Relaxed structures from a DFT study of the intrinsic stacking fault on (111) in a random zinc-blende In0.25Ga0.75P alloy

They can include metastable forms and reference structures, such as a clean host or a free molecule. Learned potentials proposed many of the starting structures, and made any amorphous part.

The alloy (54 Ga, 18 In and 72 P atoms), relaxed in r2SCAN:
144
Lattice="11.8058 -6.8161 0 0 13.6322 0 0 -2.272 19.3063" pbc="T T T"
Ga 7.858 -2.275 0.326
In 9.867 -5.613 0.386
Ga 3.952 -2.317 0.41
Ga 5.873 1.102 0.4
Ga 9.842 1.065 0.373
Ga 2.007 1.168 0.427
Ga 0.037 4.549 0.388
Ga 3.89 4.546 0.423
In 7.814 4.561 0.446
Ga 1.98 7.909 0.401
Ga 5.865 7.98 0.402
In 0.069 11.348 0.404
P 7.862 -2.421 2.686
P 5.809 1.213 2.743
P 9.924 1.178 2.721
P 3.784 -2.375 2.779
P 1.968 1.139 2.814
P 0.138 4.454 2.765
P 3.964 4.568 2.804
P 1.95 7.916 2.79
P 5.895 7.951 2.793
P 9.897 -5.671 2.914
P 0 11.396 2.933
P 7.886 4.735 2.954
Ga 7.888 -4.613 3.582
In 5.85 -1.163 3.569
In 9.867 -1.19 3.602
Ga 1.955 -1.102 3.622
Ga 3.899 2.318 3.598
Ga 2.012 5.655 3.571
Ga 3.904 9.021 3.555
Ga 0.018 9.106 3.567
Ga 0.048 2.259 3.654
In 7.877 2.321 3.672
Ga 5.878 5.73 3.657
Ga 9.882 5.735 3.697
P 11.651 2.301 5.919
P 2.051 5.592 5.941
P 3.916 8.949 5.915
P 7.978 -4.634 5.951
P 1.983 -0.975 5.993
P 0.024 2.298 6.04
P 3.957 2.327 5.996
P 5.929 5.672 6.046
P 9.685 -1.227 6.127
P 5.859 -1.003 6.083
P 9.875 5.7 6.05
P 7.857 2.276 6.204
Ga 9.839 -3.471 6.837
In 5.93 -3.425 6.789
Ga 0.002 0.047 6.835
In 11.802 -0.044 6.84
Ga 3.918 0.112 6.813
Ga 1.994 3.387 6.812
Ga 9.81 3.463 6.83
Ga 3.942 6.748 6.771
Ga 7.91 6.788 6.792
In 1.923 10.249 6.783
Ga 7.816 0.006 6.91
Ga 5.893 3.428 6.869
P 3.844 6.767 9.139
P 9.838 -3.444 9.219
P 0.026 0.013 9.224
P 3.9 0.145 9.179
P 1.963 3.399 9.204
P 9.859 3.525 9.193
P 7.997 6.782 9.163
P 5.99 -3.375 9.292
P 7.753 -0.059 9.259
P 5.904 3.444 9.262
P 1.849 10.16 9.308
P 0.075 6.734 9.36
Ga 9.881 -5.69 10.041
Ga 11.8 -2.35 10.003
Ga 1.946 1.163 9.998
Ga 5.86 1.16 10.03
Ga 3.9 4.557 9.982
Ga 7.904 4.58 9.991
Ga 7.91 -2.294 10.066
In 3.908 -2.223 10.1
In 9.804 1.164 10.086
Ga 11.784 4.586 10.069
Ga 1.987 7.915 10.064
In 5.919 7.881 10.072
P 11.676 -2.362 12.364
P 1.956 1.001 12.375
P 5.855 1.018 12.417
P 3.907 4.695 12.352
P 7.987 4.657 12.382
P 2.1 8.017 12.432
P 9.853 -5.682 12.452
P 7.875 -2.307 12.454
P 0.01 11.359 12.465
P 3.954 -2.309 12.634
P 9.699 1.235 12.61
P 5.947 7.951 12.6
Ga 7.811 -0.063 13.245
Ga 3.89 -0.039 13.243
In 5.925 3.442 13.213
Ga 11.799 -6.831 13.253
Ga 5.948 -3.423 13.316
Ga 9.801 -3.441 13.27
In 1.956 3.372 13.284
Ga 9.837 3.504 13.286
In 0.02 6.813 13.253
Ga 7.922 6.849 13.292
Ga 3.976 6.859 13.31
Ga 1.957 10.222 13.275
P 7.835 -0.157 15.606
P 3.779 0.058 15.599
P 1.826 10.114 15.645
P 6.009 -3.486 15.692
P 9.88 -3.405 15.672
P 0.001 0.039 15.656
P 5.904 3.574 15.745
P 9.81 3.569 15.67
P 3.963 6.815 15.698
P 7.909 6.872 15.685
P 1.993 3.409 15.827
P 0.138 6.7 15.776
In 9.851 1.137 16.427
Ga 0.002 11.416 16.437
Ga 9.866 -5.644 16.456
In 3.898 -2.312 16.485
Ga 7.91 -2.342 16.511
Ga 1.923 1.152 16.521
In 5.862 1.158 16.478
Ga 7.864 4.656 16.477
Ga 2.015 7.899 16.502
Ga 5.927 7.921 16.489
Ga 0.021 4.487 16.553
Ga 3.929 4.59 16.563
P 9.863 -5.516 18.825
P 0.13 -2.2 18.796
P 7.774 4.636 18.825
P 7.848 -2.277 18.906
P 9.823 1.019 18.937
P 1.967 1.131 18.906
P 0.019 4.522 18.926
P 3.936 4.529 18.942
P 2.107 7.851 18.862
P 5.905 7.951 18.882
P 3.925 -2.315 19.024
P 5.758 1.059 18.983

The alloy (54 Ga, 18 In and 72 P atoms), relaxed in r2SCAN:
144
Lattice="11.8058 -6.8161 0 0 13.6322 0 1.9676 1.136 19.3073" pbc="T T T"
Ga 7.86 -2.272 0.323
In 9.871 -5.613 0.393
Ga 5.876 1.102 0.401
Ga 9.836 1.065 0.371
Ga 2.004 1.164 0.429
Ga 0.04 4.546 0.379
Ga 3.892 4.547 0.418
In 7.807 4.569 0.448
Ga 1.984 7.916 0.401
Ga 5.871 7.981 0.405
Ga 3.951 11.313 0.412
In 0.075 11.352 0.411
P 7.857 -2.427 2.683
P 5.808 1.213 2.741
P 9.922 1.176 2.719
P 11.944 -2.366 2.758
P 1.965 1.133 2.815
P 3.967 4.566 2.798
P 1.95 7.916 2.791
P 5.896 7.951 2.802
P 3.782 11.25 2.783
P 11.807 4.581 2.939
P 9.899 7.957 2.918
P 7.884 4.737 2.958
In 5.848 -1.161 3.563
In 9.862 -1.195 3.586
Ga 3.894 2.316 3.59
Ga 11.823 2.291 3.566
Ga 2.015 5.651 3.56
Ga 3.902 9.016 3.57
Ga 7.893 9.014 3.592
Ga 1.958 12.526 3.631
Ga 11.854 -4.558 3.654
In 7.877 2.321 3.668
Ga 5.877 5.731 3.665
Ga 9.881 5.733 3.706
P 11.652 2.305 5.919
P 2.055 5.589 5.928
P 3.916 8.944 5.935
P 11.828 -4.514 6.039
P 3.949 2.333 5.986
P 7.992 8.992 5.966
P 1.99 12.654 6.002
P 9.667 -1.227 6.106
P 5.852 -0.989 6.075
P 5.928 5.675 6.056
P 9.881 5.701 6.062
P 7.856 2.279 6.197
Ga 9.847 -3.456 6.848
In 11.792 -0.058 6.791
Ga 3.916 0.128 6.82
Ga 1.986 3.391 6.81
Ga 9.807 3.46 6.833
Ga 3.936 6.737 6.795
Ga 7.914 6.779 6.818
Ga 11.82 6.868 6.836
In 1.921 10.246 6.806
In 5.941 10.218 6.761
Ga 7.807 0.011 6.907
Ga 5.887 3.423 6.852
P 9.857 -3.419 9.236
P 3.901 0.169 9.19
P 1.949 3.397 9.204
P 5.89 3.426 9.234
P 9.848 3.51 9.196
P 3.823 6.735 9.171
P 8.001 6.759 9.198
P 11.851 6.838 9.223
P 7.745 -0.054 9.259
P 11.862 -0.113 9.296
P 1.84 10.155 9.338
P 6.014 10.275 9.255
Ga 1.953 1.182 10.039
Ga 3.895 4.5 9.998
Ga 7.872 4.528 9.999
Ga 1.928 7.88 10.043
In 5.904 7.903 10.015
Ga 9.903 7.962 10.01
In 3.929 11.42 10.046
Ga 7.919 -2.278 10.078
Ga 11.822 -2.332 10.064
In 9.82 1.134 10.061
Ga 5.868 1.168 10.059
Ga 11.758 4.602 10.066
P 1.983 1.13 12.441
P 3.915 4.409 12.377
P 7.833 4.422 12.392
P 1.844 7.873 12.399
P 9.952 8.058 12.392
P 7.926 -2.257 12.473
P 11.825 -2.284 12.467
P 5.913 1.096 12.466
P 11.664 4.643 12.454
P 5.875 8.088 12.52
P 9.829 1.105 12.581
P 4.055 11.443 12.56
Ga 5.862 3.346 13.188
Ga 9.793 3.373 13.242
Ga 11.812 6.891 13.246
Ga 9.876 -3.368 13.269
Ga 3.937 0.035 13.275
Ga 7.876 -0.022 13.288
Ga 11.777 -0.04 13.292
Ga 1.961 3.378 13.254
In 3.902 6.761 13.338
In 7.915 6.824 13.253
In 1.949 10.238 13.268
Ga 5.976 10.295 13.321
P 3.807 -0.08 15.644
P 9.823 3.277 15.602
P 5.755 3.455 15.558
P 11.786 6.97 15.641
P 9.865 -3.347 15.669
P 7.955 -0.081 15.671
P 11.855 0 15.688
P 1.967 3.445 15.656
P 5.95 10.239 15.708
P 7.885 6.971 15.775
P 2.096 10.115 15.789
P 3.957 6.811 15.868
Ga 1.97 1.193 16.432
Ga 7.897 -2.294 16.504
Ga 11.828 -2.241 16.454
In 5.872 1.108 16.5
Ga 9.87 1.072 16.481
Ga 3.9 4.544 16.518
In 7.829 4.553 16.476
In 11.824 4.561 16.457
Ga 9.845 8.066 16.469
Ga 3.987 11.323 16.484
Ga 1.986 7.9 16.572
Ga 5.906 8.004 16.563
P 11.83 -2.112 18.824
P 2.095 1.207 18.793
P 9.751 8.051 18.821
P 7.877 -2.27 18.891
P 9.812 1.133 18.889
P 3.941 4.531 18.904
P 1.987 7.935 18.94
P 5.908 7.942 18.944
P 4.075 11.264 18.852
P 5.895 1.094 19.034
P 11.791 4.435 18.959
P 7.725 4.464 18.981

The alloy (54 Ga, 18 In and 72 P atoms), relaxed in r2SCAN:
144
Lattice="11.8058 -6.8161 0 0 13.6322 0 -1.9676 1.136 19.3068" pbc="T T T"
Ga 7.857 -2.272 0.319
In 9.874 -5.617 0.388
Ga 5.873 1.102 0.406
Ga 9.84 1.06 0.375
Ga 2.007 1.168 0.427
Ga 3.894 4.545 0.415
Ga 0.046 4.553 0.383
Ga 1.977 7.916 0.405
Ga 5.871 7.984 0.397
In 0.07 11.348 0.408
Ga 3.95 11.313 0.416
In 7.805 4.565 0.453
P 7.861 -2.424 2.681
P 5.811 1.212 2.746
P 9.924 1.171 2.722
P 1.968 1.138 2.812
P 0.146 4.454 2.762
P 3.97 4.565 2.798
P 1.948 7.916 2.795
P 5.901 7.95 2.792
P 3.782 11.249 2.785
P 9.902 -5.675 2.917
P 0.002 11.394 2.937
P 7.886 4.736 2.962
In 5.847 -1.165 3.562
In 9.867 -1.198 3.596
Ga 1.956 -1.101 3.622
Ga 3.898 2.316 3.593
Ga 2.021 5.653 3.569
Ga 3.909 9.012 3.562
Ga 7.892 9.018 3.584
Ga 0.012 9.105 3.573
Ga 0.049 2.26 3.653
In 7.881 2.321 3.674
Ga 5.876 5.732 3.661
Ga 9.885 5.733 3.704
P 2.058 5.59 5.94
P 3.923 8.937 5.925
P -0.167 9.122 5.926
P 1.981 -0.966 5.991
P 0.019 2.307 6.04
P 3.952 2.329 5.989
P 7.981 8.999 5.956
P 9.674 -1.228 6.118
P 5.845 -0.997 6.072
P 5.925 5.676 6.052
P 9.88 5.703 6.059
P 7.856 2.28 6.205
Ga 9.836 -3.465 6.85
In 5.933 -3.415 6.78
Ga 0.008 0.06 6.839
Ga 3.912 0.121 6.82
Ga 1.992 3.386 6.81
Ga 3.94 6.738 6.81
In -0.006 6.764 6.814
Ga 7.911 6.785 6.795
In 1.927 10.251 6.753
Ga 7.802 0.004 6.893
Ga 5.888 3.427 6.857
Ga 9.801 3.471 6.854
P 9.838 -3.438 9.238
P 7.736 -0.064 9.236
P 0.039 0.029 9.228
P 3.899 0.157 9.191
P 1.96 3.388 9.201
P 5.894 3.434 9.242
P 9.844 3.534 9.227
P 3.838 6.744 9.195
P 7.999 6.772 9.165
P 5.998 -3.355 9.28
P 0.077 6.712 9.327
P 1.86 10.163 9.268
Ga 9.88 -5.692 10.038
In 9.803 1.134 10.021
Ga 1.956 1.171 10.046
Ga 5.867 1.166 10.034
Ga 0.007 4.46 10.018
Ga 3.897 4.502 10.017
Ga 7.857 4.576 10.017
Ga 1.952 7.93 10.042
In 5.93 7.904 10.043
Ga 0.004 11.412 10.033
Ga 7.91 -2.276 10.088
In 3.909 -2.217 10.08
P 5.887 1.103 12.428
P -0.012 4.388 12.392
P 3.887 4.422 12.405
P 7.733 4.639 12.416
P 9.853 7.934 12.442
P 1.96 8.093 12.396
P 0.11 11.436 12.408
P 7.898 -2.267 12.486
P 1.983 1.093 12.454
P 9.7 1.072 12.525
P 3.979 -2.247 12.608
P 6.018 8.053 12.557
Ga 0.008 0.009 13.233
Ga 1.929 3.332 13.204
Ga 5.863 3.353 13.188
Ga 9.834 -3.443 13.262
Ga 5.955 -3.35 13.327
Ga 3.952 0.012 13.289
Ga 7.804 -0.027 13.303
In 9.829 3.461 13.268
In 0.002 6.764 13.304
In 3.946 6.819 13.28
Ga 7.896 6.866 13.28
Ga 2.003 10.283 13.295
P 5.892 3.264 15.562
P 1.821 3.448 15.568
P -0.119 13.534 15.613
P 9.837 -3.377 15.663
P 5.938 -3.342 15.712
P 4.03 -0.059 15.67
P 7.896 0.002 15.696
P 7.862 6.954 15.667
P 1.993 10.227 15.69
P 9.974 3.316 15.786
P 0.03 6.809 15.845
P 3.93 6.969 15.795
Ga 9.855 -5.635 16.43
Ga 7.899 -2.237 16.474
In 1.932 1.099 16.497
Ga 5.932 1.082 16.499
Ga 9.858 1.086 16.542
Ga -0.035 4.545 16.513
In 3.904 4.54 16.468
In 7.882 4.543 16.46
Ga 5.908 8.057 16.469
Ga 0.054 11.323 16.494
Ga 3.949 11.345 16.486
Ga 1.956 8.003 16.578
P 7.901 -2.109 18.838
P -1.833 1.203 18.791
P 5.815 8.045 18.822
P 3.934 -2.267 18.88
P 5.875 1.137 18.899
P 9.858 1.12 18.921
P 0.006 4.534 18.9
P 0.14 11.265 18.857
P 1.958 1.092 19.032
P 7.849 4.427 18.961
P 3.792 4.46 18.976
P 1.967 7.945 18.953

The alloy (54 Ga, 18 In and 72 P atoms), relaxed in r2SCAN:
144
Lattice="11.8058 -6.8161 0 0 13.6322 0 1.9676 1.136 19.308" pbc="T T T"
In 9.85 -5.631 0.382
Ga 7.838 -2.28 0.353
Ga 11.835 -2.268 0.393
Ga 5.869 1.104 0.41
Ga 9.839 1.059 0.363
Ga 2 1.169 0.438
Ga 3.897 4.549 0.419
Ga 1.99 7.917 0.402
Ga 5.86 7.97 0.388
Ga 3.934 11.313 0.404
In 0.08 11.358 0.414
In 7.821 4.567 0.454
P 7.851 -2.424 2.71
P 9.925 1.172 2.713
P 11.939 -2.359 2.769
P 1.964 1.137 2.821
P 5.804 1.216 2.75
P 3.967 4.568 2.8
P 1.956 7.917 2.788
P 5.896 7.945 2.786
P 3.774 11.251 2.777
P 11.809 4.58 2.943
P 9.892 7.953 2.912
P 7.89 4.736 2.96
Ga 11.846 -4.557 3.648
In 5.834 -1.16 3.57
In 9.861 -1.19 3.608
Ga 3.893 2.32 3.601
Ga 11.824 2.285 3.563
Ga 2.015 5.654 3.564
Ga 3.909 9.016 3.56
Ga 7.885 9.01 3.591
Ga 1.956 12.531 3.634
In 7.882 2.318 3.666
Ga 5.879 5.729 3.659
Ga 9.883 5.733 3.711
P 11.653 2.295 5.916
P 2.056 5.591 5.932
P 3.922 8.942 5.922
P 11.82 -4.513 6.033
P 3.95 2.332 5.998
P 5.934 5.669 6.047
P 7.98 8.989 5.965
P 1.984 12.664 6.005
P 9.677 -1.222 6.132
P 5.842 -0.993 6.081
P 9.88 5.7 6.066
P 7.866 2.275 6.196
Ga 9.836 -3.464 6.844
In 11.808 -0.053 6.832
Ga 3.912 0.127 6.836
Ga 1.981 3.391 6.808
Ga 9.819 3.459 6.838
Ga 3.947 6.737 6.781
Ga 7.911 6.777 6.816
Ga 11.812 6.876 6.842
In 1.925 10.248 6.774
In 5.934 10.218 6.777
Ga 7.801 0.007 6.905
Ga 5.9 3.42 6.851
P 9.841 -3.429 9.229
P 3.899 0.17 9.21
P 1.945 3.402 9.199
P 5.917 3.428 9.234
P 9.877 3.515 9.204
P 3.856 6.739 9.153
P 7.998 6.758 9.195
P 11.839 6.855 9.231
P 7.739 -0.055 9.252
P 1.855 10.165 9.297
P 6 10.28 9.275
P 11.906 -0.094 9.35
Ga 11.799 -2.341 10.044
In 9.819 1.128 10.031
Ga 1.944 1.19 10.036
Ga 3.91 4.498 9.957
Ga 7.903 4.534 10.004
Ga 2.002 7.919 10.041
In 5.918 7.907 10.037
Ga 9.875 7.957 10.033
Ga 7.915 -2.276 10.071
Ga 5.869 1.177 10.06
Ga 11.8 4.614 10.053
In 3.91 11.419 10.07
P 3.941 4.412 12.307
P 11.674 -2.354 12.42
P 1.947 1.165 12.427
P 8.003 4.463 12.388
P 11.837 4.696 12.429
P 2.125 8.007 12.386
P 9.812 7.976 12.422
P 7.856 -2.275 12.452
P 9.754 1.03 12.535
P 5.89 1.119 12.456
P 5.92 8.074 12.547
P 3.937 11.405 12.589
Ga 3.92 2.244 13.201
Ga 7.868 2.226 13.237
Ga 9.853 5.735 13.187
Ga 11.776 -4.567 13.256
Ga 9.783 -1.202 13.295
Ga 5.924 -1.141 13.26
In 11.823 2.285 13.252
In 1.956 5.64 13.258
In 5.924 5.654 13.251
Ga 3.968 9.146 13.325
Ga 7.888 9.129 13.271
Ga 1.997 12.575 13.266
P 5.942 -1.27 15.635
P 7.98 2.204 15.604
P 3.861 2.38 15.589
P 9.84 5.836 15.557
P 2.11 12.592 15.644
P 11.803 -4.513 15.661
P 9.825 -1.194 15.692
P 3.902 9.076 15.708
P 7.844 9.093 15.665
P 11.834 2.124 15.777
P 1.947 5.678 15.794
P 5.746 5.751 15.767
Ga 1.988 1.205 16.419
In 11.838 4.564 16.45
Ga 9.82 8.033 16.415
Ga 3.978 11.328 16.447
Ga 7.879 -2.316 16.497
Ga 11.795 -2.262 16.487
In 5.874 1.11 16.492
Ga 9.851 1.054 16.506
Ga 3.876 4.555 16.544
In 7.855 4.571 16.478
Ga 5.875 7.993 16.514
Ga 1.998 7.914 16.559
P 2.096 1.214 18.792
P 9.729 8.032 18.785
P 4.063 11.259 18.831
P 7.859 -2.275 18.895
P 11.807 -2.114 18.859
P 9.796 1.121 18.916
P 3.933 4.54 18.93
P 2.003 7.937 18.937
P 5.899 7.935 18.916
P 5.886 1.097 19.034
P 11.802 4.433 18.959
P 7.739 4.468 18.99

The alloy (54 Ga, 18 In and 72 P atoms), relaxed in r2SCAN:
144
Lattice="11.8058 -6.8161 0 0 13.6322 0 -1.9676 1.136 19.3069" pbc="T T T"
Ga 7.842 -2.272 0.337
In 9.862 -5.616 0.385
Ga 9.843 1.049 0.371
Ga 5.869 1.102 0.416
Ga 1.999 1.175 0.424
Ga 3.886 4.542 0.432
Ga 0.029 4.556 0.384
In 7.824 4.562 0.429
Ga 1.974 7.91 0.39
Ga 5.86 7.985 0.405
Ga 3.939 11.321 0.412
In 0.078 11.359 0.434
P 7.853 -2.424 2.698
P 9.924 1.167 2.718
P 1.965 1.141 2.812
P 5.804 1.211 2.754
P 0.135 4.46 2.762
P 3.962 4.565 2.81
P 1.947 7.913 2.782
P 5.894 7.95 2.796
P 3.776 11.253 2.783
P 9.895 -5.674 2.914
P 7.889 4.735 2.944
P 0 11.399 2.956
In 5.84 -1.164 3.574
In 9.862 -1.195 3.607
Ga 1.957 -1.097 3.631
Ga 0.044 2.263 3.648
Ga 3.894 2.317 3.604
Ga 2.012 5.655 3.57
Ga 3.901 9.014 3.56
Ga 7.887 9.013 3.591
Ga 0.017 9.1 3.565
In 7.881 2.321 3.663
Ga 5.881 5.727 3.655
Ga 9.877 5.736 3.709
P 2.058 5.589 5.94
P 3.922 8.938 5.923
P -0.15 9.113 5.915
P 1.986 -0.965 6
P 0.018 2.308 6.034
P 3.954 2.331 6.001
P 5.936 5.668 6.046
P 7.981 8.988 5.966
P 9.683 -1.228 6.129
P 5.847 -0.994 6.083
P 9.879 5.702 6.064
P 7.865 2.274 6.193
Ga 9.834 -3.468 6.848
In 5.934 -3.416 6.776
Ga 0.007 0.064 6.836
Ga 3.914 0.125 6.834
Ga 1.986 3.388 6.815
Ga 9.816 3.458 6.829
Ga 3.949 6.733 6.791
In 0.002 6.766 6.83
Ga 7.91 6.775 6.82
In 1.929 10.251 6.767
Ga 7.81 0.004 6.9
Ga 5.902 3.423 6.858
P 9.83 -3.437 9.234
P 7.749 -0.058 9.246
P 0.03 0.041 9.224
P 3.897 0.17 9.205
P 1.946 3.398 9.209
P 5.917 3.43 9.244
P 9.872 3.512 9.192
P 3.853 6.734 9.167
P 7.99 6.752 9.201
P 5.996 -3.35 9.274
P 0.094 6.727 9.347
P 1.859 10.17 9.288
Ga 9.868 -5.687 10.038
In 9.818 1.135 10.044
Ga 1.943 1.182 10.046
Ga 5.878 1.169 10.036
Ga -0.014 4.476 10.021
Ga 3.909 4.493 9.987
Ga 7.911 4.528 10.018
Ga 1.996 7.926 10.036
In 5.916 7.913 10.042
Ga -0.011 11.428 10.023
Ga 7.908 -2.275 10.082
In 3.912 -2.209 10.073
P 3.941 4.399 12.348
P 1.947 1.146 12.442
P 5.907 1.104 12.419
P -0.143 4.462 12.384
P 8.025 4.451 12.409
P 2.117 8.022 12.381
P 9.808 7.955 12.43
P 0.027 11.501 12.386
P 7.849 -2.268 12.472
P 3.943 -2.215 12.594
P 9.759 1.043 12.551
P 5.921 8.091 12.55
Ga 3.951 2.194 13.19
Ga -0.039 2.256 13.217
In 1.925 5.652 13.225
In 5.949 5.664 13.229
Ga 9.888 5.714 13.223
Ga 7.9 -4.499 13.284
Ga 9.79 -1.195 13.283
Ga 1.969 -1.098 13.258
Ga 5.917 -1.122 13.294
Ga 7.85 2.208 13.26
In 0.019 9.124 13.274
Ga 3.96 9.16 13.319
P 7.875 2.132 15.642
P 4.051 2.195 15.566
P -0.071 2.375 15.599
P 9.992 5.763 15.613
P 1.974 12.363 15.631
P 7.881 -4.503 15.683
P 5.901 -1.169 15.691
P 9.819 -1.145 15.675
P 1.811 5.768 15.75
P 5.91 5.826 15.737
P 3.893 9.091 15.7
P -0.02 9.082 15.808
Ga 9.864 -5.623 16.418
Ga 7.878 -2.245 16.468
In 1.948 1.109 16.485
Ga 5.924 1.074 16.492
Ga 9.837 1.087 16.493
In 3.888 4.545 16.494
In 7.939 4.531 16.457
Ga -0.067 4.57 16.509
Ga 5.888 8.058 16.452
Ga 0.032 11.339 16.485
Ga 3.935 11.333 16.478
Ga 1.944 7.987 16.565
P 7.88 -2.103 18.842
P -1.839 1.205 18.791
P 5.796 8.052 18.815
P 3.923 -2.264 18.884
P 5.866 1.134 18.904
P 9.856 1.115 18.892
P -0.011 4.547 18.905
P 0.128 11.267 18.858
P 1.955 1.101 19.028
P 7.883 4.416 18.963
P 3.788 4.462 19.003
P 1.969 7.93 18.951

The alloy (54 Ga, 18 In and 72 P atoms), relaxed in r2SCAN:
144
Lattice="11.8058 -6.8161 0 0 13.6322 0 0 -2.272 19.3058" pbc="T T T"
Ga 7.854 -2.275 0.345
In 9.858 -5.609 0.401
Ga 3.949 -2.31 0.43
Ga 5.87 1.111 0.395
Ga 9.842 1.052 0.37
Ga 2.009 1.191 0.421
Ga 3.891 4.539 0.433
In 7.818 4.548 0.445
Ga 0.034 4.552 0.376
Ga 1.98 7.895 0.405
Ga 5.863 7.969 0.39
In 0.067 11.351 0.411
P 7.861 -2.422 2.703
P 5.809 1.218 2.739
P 9.93 1.168 2.718
P 3.784 -2.375 2.796
P 1.97 1.146 2.81
P 0.139 4.456 2.756
P 3.966 4.56 2.809
P 1.951 7.908 2.791
P 5.894 7.945 2.788
P 9.892 -5.673 2.925
P 0 11.395 2.941
P 7.889 4.728 2.953
Ga 7.883 -4.617 3.593
In 5.849 -1.154 3.574
In 9.87 -1.194 3.612
Ga 1.955 -1.096 3.626
Ga 0.046 2.263 3.646
Ga 3.899 2.315 3.604
Ga 2.014 5.65 3.57
Ga 3.905 9.014 3.56
Ga 0.02 9.101 3.567
In 7.885 2.314 3.667
Ga 5.881 5.727 3.654
Ga 9.881 5.731 3.706
P 11.657 2.298 5.919
P 2.054 5.593 5.938
P 3.919 8.942 5.922
P 7.976 -4.635 5.965
P 1.984 -0.963 5.999
P 0.019 2.309 6.029
P 3.955 2.331 5.999
P 5.935 5.671 6.043
P 9.68 -1.223 6.137
P 5.851 -0.988 6.087
P 9.879 5.699 6.061
P 7.866 2.275 6.196
Ga 9.838 -3.467 6.845
In 5.927 -3.412 6.781
Ga 0.004 0.064 6.832
Ga 3.914 0.124 6.835
Ga 1.986 3.391 6.805
Ga 9.818 3.456 6.835
Ga 3.948 6.736 6.782
In -0.001 6.767 6.84
Ga 7.912 6.782 6.805
In 1.927 10.255 6.777
Ga 7.809 0.011 6.919
Ga 5.901 3.423 6.851
P 9.839 -3.442 9.231
P 0.028 0.039 9.218
P 3.897 0.162 9.209
P 1.95 3.4 9.194
P 5.917 3.429 9.234
P 9.87 3.503 9.2
P 3.853 6.735 9.155
P 7.997 6.761 9.181
P 5.984 -3.356 9.281
P 7.743 -0.055 9.269
P 1.85 10.165 9.302
P 0.085 6.721 9.359
Ga 9.872 -5.689 10.044
Ga 11.801 -2.35 10.031
Ga 1.941 1.188 10.021
Ga 3.912 4.497 9.965
Ga 7.906 4.544 9.989
Ga 11.785 4.617 10.032
Ga 1.993 7.913 10.037
In 5.92 7.899 10.035
Ga 7.91 -2.288 10.062
In 3.901 -2.213 10.096
In 9.815 1.131 10.082
Ga 5.863 1.179 10.058
P 3.943 4.412 12.32
P 9.81 -5.679 12.444
P 11.681 -2.369 12.399
P 7.852 -2.294 12.438
P 1.938 1.165 12.406
P 8.007 4.487 12.366
P 2.118 7.999 12.378
P 0.008 11.525 12.4
P 5.88 1.13 12.453
P 5.93 8.06 12.544
P 3.925 -2.22 12.623
P 9.751 1.044 12.6
Ga 11.773 -4.579 13.247
Ga 5.939 -1.133 13.245
Ga 3.896 2.239 13.206
Ga 7.839 2.278 13.229
Ga 9.85 5.715 13.248
Ga 7.894 -4.517 13.286
Ga 9.787 -1.234 13.266
Ga 1.952 -1.049 13.25
In 1.947 5.631 13.259
In 5.933 5.644 13.271
In 0.042 9.141 13.256
Ga 3.974 9.127 13.3
P 11.783 -4.544 15.648
P 9.861 -1.299 15.645
P 6.044 -1.2 15.608
P 1.885 -1.016 15.623
P 3.782 2.36 15.597
P 7.867 2.444 15.589
P 7.865 -4.583 15.685
P 9.832 5.715 15.658
P 3.954 8.944 15.664
P 1.938 5.663 15.797
P 5.86 5.668 15.799
P 0.172 9.181 15.782
Ga 9.845 -5.656 16.447
In 9.863 1.123 16.42
In 5.857 1.179 16.444
In 3.92 -2.29 16.479
Ga 7.911 -2.345 16.504
Ga 1.915 1.188 16.472
Ga 0.005 4.487 16.508
Ga 3.896 4.544 16.546
Ga 7.864 4.629 16.462
Ga 2.025 7.91 16.532
Ga 5.912 7.925 16.509
Ga 0.015 11.448 16.46
P 9.853 -5.515 18.828
P 0.129 -2.184 18.823
P 7.78 4.622 18.821
P 7.839 -2.281 18.91
P 9.83 1.004 18.938
P 1.969 1.155 18.878
P 0.02 4.522 18.901
P 3.931 4.504 18.938
P 2.11 7.844 18.893
P 5.9 7.958 18.905
P 3.922 -2.308 19.026
P 5.754 1.066 18.963
